Relaxed surfaces of Tb6InSi2 (Immm)

Miller indices refer to the conventional cell with roughly a = 9.5 Å, b = 9.7 Å, c = 10.4 Å. A slab's termination, or an adsorbate's site, needn't be the most stable one. Unless it was free, the lattice is the bulk crystal's, which may come from another functional.

A (100) slab (6 In, 12 Si and 36 Tb atoms, net moment 6.2 μB), relaxed in r2SCAN:
54
Lattice="9.7326 0 0 0 10.3285 0 0 0 29.163" pbc="T T F"
Tb 1.781 0 7.942
Tb 7.951 0 7.942
Tb 0 3.241 7.967
Tb 0 7.087 7.967
Tb 2.898 2.739 9.711
Tb 6.835 2.739 9.711
Tb 2.898 7.589 9.711
Tb 6.835 7.589 9.711
In 4.866 0 9.869
Si 0 1.203 9.899
Si 1.24 5.164 9.882
In 4.866 5.164 9.901
Si 8.492 5.164 9.882
Si 0 9.125 9.899
Tb 0 3.302 11.803
Tb 0 7.027 11.803
Tb 1.837 0 11.92
Tb 7.896 0 11.92
Tb 3.047 5.164 12.486
Tb 6.685 5.164 12.486
Tb 4.866 1.89 12.614
Tb 4.866 8.438 12.614
In 0 0 14.581
Si 3.612 0 14.581
Si 6.121 0 14.581
Tb 1.99 2.465 14.581
Tb 7.742 2.465 14.581
Si 4.866 3.973 14.581
In 0 5.164 14.581
Si 4.866 6.355 14.581
Tb 1.99 7.863 14.581
Tb 7.742 7.863 14.581
Tb 4.866 1.89 16.549
Tb 4.866 8.438 16.549
Tb 3.047 5.164 16.677
Tb 6.685 5.164 16.677
Tb 1.837 0 17.243
Tb 7.896 0 17.243
Tb 0 3.302 17.36
Tb 0 7.027 17.36
In 4.866 0 19.294
Si 0 1.203 19.264
Si 1.24 5.164 19.281
In 4.866 5.164 19.262
Si 8.492 5.164 19.281
Si 0 9.125 19.264
Tb 2.898 2.739 19.452
Tb 6.835 2.739 19.452
Tb 2.898 7.589 19.452
Tb 6.835 7.589 19.452
Tb 1.781 0 21.221
Tb 7.951 0 21.221
Tb 0 3.241 21.196
Tb 0 7.087 21.196

A (101) slab (8 In, 16 Si and 48 Tb atoms, net moment 4.4 μB), relaxed in r2SCAN:
72
Lattice="8.5452 0 0 2.5397 16.0005 0 0 0 29.3823" pbc="T T F"
In 5.616 2.049 8.06
Tb 8.18 0.274 8.483
Si 7.476 6.665 8.537
Si 4.541 14.601 8.537
Tb 5.093 8.289 8.568
Tb 8.239 3.827 9.216
Tb 7.436 14.927 9.213
Tb 2.672 1.649 9.306
Tb 4.909 4.959 9.284
Tb 1.783 6.823 9.357
Tb 8.121 9.58 9.388
Tb 5.362 11.895 9.37
Tb 10.546 12.985 9.358
Tb 5.828 1.889 11.043
Tb 2.829 9.884 11.037
Si 0.279 1.426 11.136
In 2.286 4.301 11.094
In 7.925 12.319 11.057
Si 9.884 15.266 11.131
Si 4.286 7.253 11.161
Si 5.776 9.389 11.167
Tb 7.213 6.791 11.376
Tb 4.286 14.834 11.352
Tb 8.216 3.75 12.909
Tb 1.896 7.005 12.932
Tb 5.243 11.741 12.914
Tb 7.495 14.96 12.887
Tb 2.752 1.836 13.114
Tb 4.747 4.776 13.101
Tb 8.297 9.869 13.091
Tb 10.355 12.766 13.101
Tb 8.05 0.354 13.845
Si 5.679 1.987 13.9
Tb 5.023 8.339 13.863
Si 2.676 9.984 13.881
In 7.708 6.47 14.706
In 4.744 14.503 14.676
Si 4.234 2.985 15.482
Tb 1.862 4.618 15.537
Si 9.777 10.989 15.501
Tb 7.429 12.634 15.519
Tb 5.166 0.197 16.281
Tb 7.161 3.136 16.268
Tb 2.097 8.207 16.281
Tb 4.156 11.105 16.291
Tb 1.697 1.222 16.474
Tb 4.957 6.013 16.495
Tb 7.21 9.232 16.468
Tb 10.557 13.968 16.451
Tb 8.167 6.139 18.03
Tb 5.239 14.182 18.007
Si 1.089 3.547 18.246
Si 6.676 11.584 18.216
Si 8.166 13.72 18.221
In 7.627 0.672 18.289
Tb 4.085 3.084 18.339
Si 2.568 5.707 18.251
In 4.527 8.655 18.326
Tb 9.624 11.09 18.345
Tb 1.907 7.988 20.024
Tb 7.091 9.078 20.012
Tb 4.332 11.393 19.995
Tb 10.67 14.15 20.026
Tb 5.003 0.014 20.098
Tb 7.241 3.323 20.077
Tb 1.674 1.145 20.166
Tb 5.017 6.046 20.169
Si 7.911 6.372 20.846
Tb 7.36 12.684 20.815
Si 4.977 14.308 20.846
Tb 1.732 4.699 20.899
In 4.297 2.924 21.322

A (110) slab (8 In, 16 Si and 48 Tb atoms, net moment 6.4 μB), relaxed in r2SCAN:
72
Lattice="10.3285 0 0 0 13.6164 0 0 0 28.9932" pbc="T T F"
In 0 6.83 7.835
In 0 0.522 8.24
Tb 0 3.695 8.435
Tb 5.164 11.128 8.495
Tb 2.856 1.485 9.041
Tb 7.472 1.485 9.041
Tb 2.506 8.458 9.041
Tb 7.823 8.458 9.041
Tb 3.27 4.968 9.659
Tb 7.058 4.968 9.659
Tb 1.839 11.794 9.65
Tb 8.489 11.794 9.65
Si 5.164 2.743 10.247
Si 0 9.492 10.198
Tb 0 6.403 10.833
Tb 5.164 13.203 11.007
Si 1.21 3.635 11.115
Si 9.119 3.635 11.115
Si 3.96 10.43 11.064
Si 6.369 10.43 11.064
Tb 0 0.842 11.307
Tb 5.164 7.655 11.356
Si 5.164 4.562 11.949
Si 0 11.346 11.962
Tb 3.302 2.289 12.508
Tb 7.026 2.289 12.508
Tb 1.867 9.075 12.464
Tb 8.462 9.075 12.464
Tb 2.665 5.674 13.098
Tb 7.664 5.674 13.098
Tb 2.449 12.489 13.134
Tb 7.879 12.489 13.134
Tb 5.164 10.242 13.844
Tb 0 3.389 13.869
In 0 0.309 14.523
In 5.164 0.292 14.496
In 0 7.11 14.497
In 5.164 7.092 14.47
Tb 5.164 4.013 15.124
Tb 0 10.776 15.149
Tb 2.499 1.727 15.895
Tb 7.829 1.727 15.895
Tb 2.715 8.529 15.86
Tb 7.613 8.529 15.86
Tb 1.862 5.112 16.485
Tb 8.466 5.112 16.485
Tb 3.297 11.943 16.529
Tb 7.031 11.943 16.529
Si 0 2.839 17.044
Si 5.164 9.672 17.032
Tb 0 13.363 17.637
Tb 5.164 6.559 17.687
Si 3.955 3.766 17.878
Si 6.374 3.766 17.878
Si 1.204 10.588 17.929
Si 9.124 10.588 17.929
Tb 0 7.815 17.986
Tb 5.164 0.999 18.16
Si 0 4.659 18.746
Si 5.164 11.526 18.796
Tb 1.894 2.433 19.334
Tb 8.434 2.433 19.334
Tb 3.325 9.224 19.343
Tb 7.003 9.224 19.343
Tb 2.308 5.916 19.952
Tb 8.021 5.916 19.952
Tb 2.659 12.56 19.952
Tb 7.67 12.56 19.952
Tb 0 9.89 20.498
Tb 5.164 3.706 20.558
In 5.164 6.88 20.753
In 5.164 0.571 21.158

A (011) slab (4 In, 8 Si and 24 Tb atoms, net moment 0.6 μB), relaxed in r2SCAN with the first 14 atoms held:
36
Lattice="8.5452 0 0 -3.2391 7.9075 0 0 0 28.5807" pbc="T T F"
Si -2.87 7.66 11.69
Tb 4.929 2.426 12.25
In 2.303 4.188 12.505
Tb -0.322 5.95 12.76
Si 7.477 0.717 13.32
Tb 1.856 1.32 13.807
Tb 4.789 5.69 13.807
Tb -1.268 3.187 14.773
Tb 1.876 7.873 14.773
Si 4.355 2.812 15.127
Tb 1.936 4.435 15.646
In -0.818 6.283 16.046
Tb 8.213 0.223 16.447
Si 5.794 1.846 16.966
Tb -0.506 3.817 7.77
Tb 1.582 6.929 7.77
Si -1.168 6.517 8.099
Tb 8.248 0.199 8.684
In 5.637 1.951 9.153
Tb 2.706 3.918 9.314
Si 0.288 5.541 9.921
Tb 2.748 0.522 10.249
Tb 5.865 5.167 10.249
Tb -0.17 2.689 11.168
Tb 2.754 7.045 11.168
Tb 2.853 1.443 17.323
Tb 5.053 4.721 17.323
Tb -0.283 3.327 18.26
Tb 2.12 6.908 18.26
Si 2.622 3.975 18.641
Tb -1.176 6.523 19.372
In 8.037 0.341 19.706
Tb 5.33 2.158 19.809
Si 1.187 4.938 20.312
Tb 1.856 2.191 20.755
Tb 3.982 5.359 20.755

A (211) slab (6 In, 12 Si and 36 Tb atoms, net moment 4.3 μB), relaxed in r2SCAN with the first 21 atoms held:
54
Lattice="8.5452 0 0 0.6995 14.1743 0 0 0 27.9237" pbc="T T F"
Tb 5.673 2.886 11.844
In 6.006 13.912 11.986
Tb 5.638 10.765 12.128
Tb 8.736 9.084 12.33
Si 4.937 5.995 12.441
Tb 7.862 5.488 13.027
Tb 0.332 1.972 13.062
Si 3.255 2.313 13.449
Tb 8.491 12.561 13.443
Tb 3.38 13.599 13.739
In 2.885 10.303 13.962
Tb 2.389 7.007 14.185
Si 1.815 4.12 14.475
Tb 5.824 8.046 14.481
Tb 5.753 0.945 14.897
Tb 4.738 4.46 14.862
Si 0.132 0.438 15.483
Tb 5.579 11.523 15.593
Tb 8.676 9.842 15.795
In 8.309 6.694 15.938
Tb 7.942 3.546 16.08
Tb 8.877 11.819 7.835
Tb 3.306 10.382 7.979
Si 2.721 13.226 8.548
Tb 6.595 9.204 9.105
Tb 5.582 12.697 9.16
Si 1.001 9.549 9.506
Tb 5.49 5.606 9.625
Tb 0.341 6.656 9.778
Tb 7.925 0.231 10.063
In 8.376 3.546 10.319
Tb 2.794 1.213 10.507
Si 8.029 11.435 10.557
Tb 3.467 8.194 10.939
Tb 2.401 11.745 10.976
Si 6.405 7.67 11.498
Tb 2.583 4.601 11.635
Tb 2.475 1.814 16.331
Si 7.913 12.932 16.409
Tb 2.3 12.377 16.95
Tb 3.394 8.845 16.968
Tb 2.283 5.224 17.418
Si 6.313 9.189 17.377
In 5.244 2.88 17.579
Tb 5.702 6.198 17.879
Tb 8.032 0.896 18.306
Tb 5.304 13.93 18.283
Si 4.835 11.016 18.405
Tb 8.791 7.923 18.756
Tb 7.809 11.468 18.834
Si 3.115 7.352 19.379
In 2.461 13.456 19.773
Tb 2.538 10.298 20.013
Tb 5.494 8.763 20.104
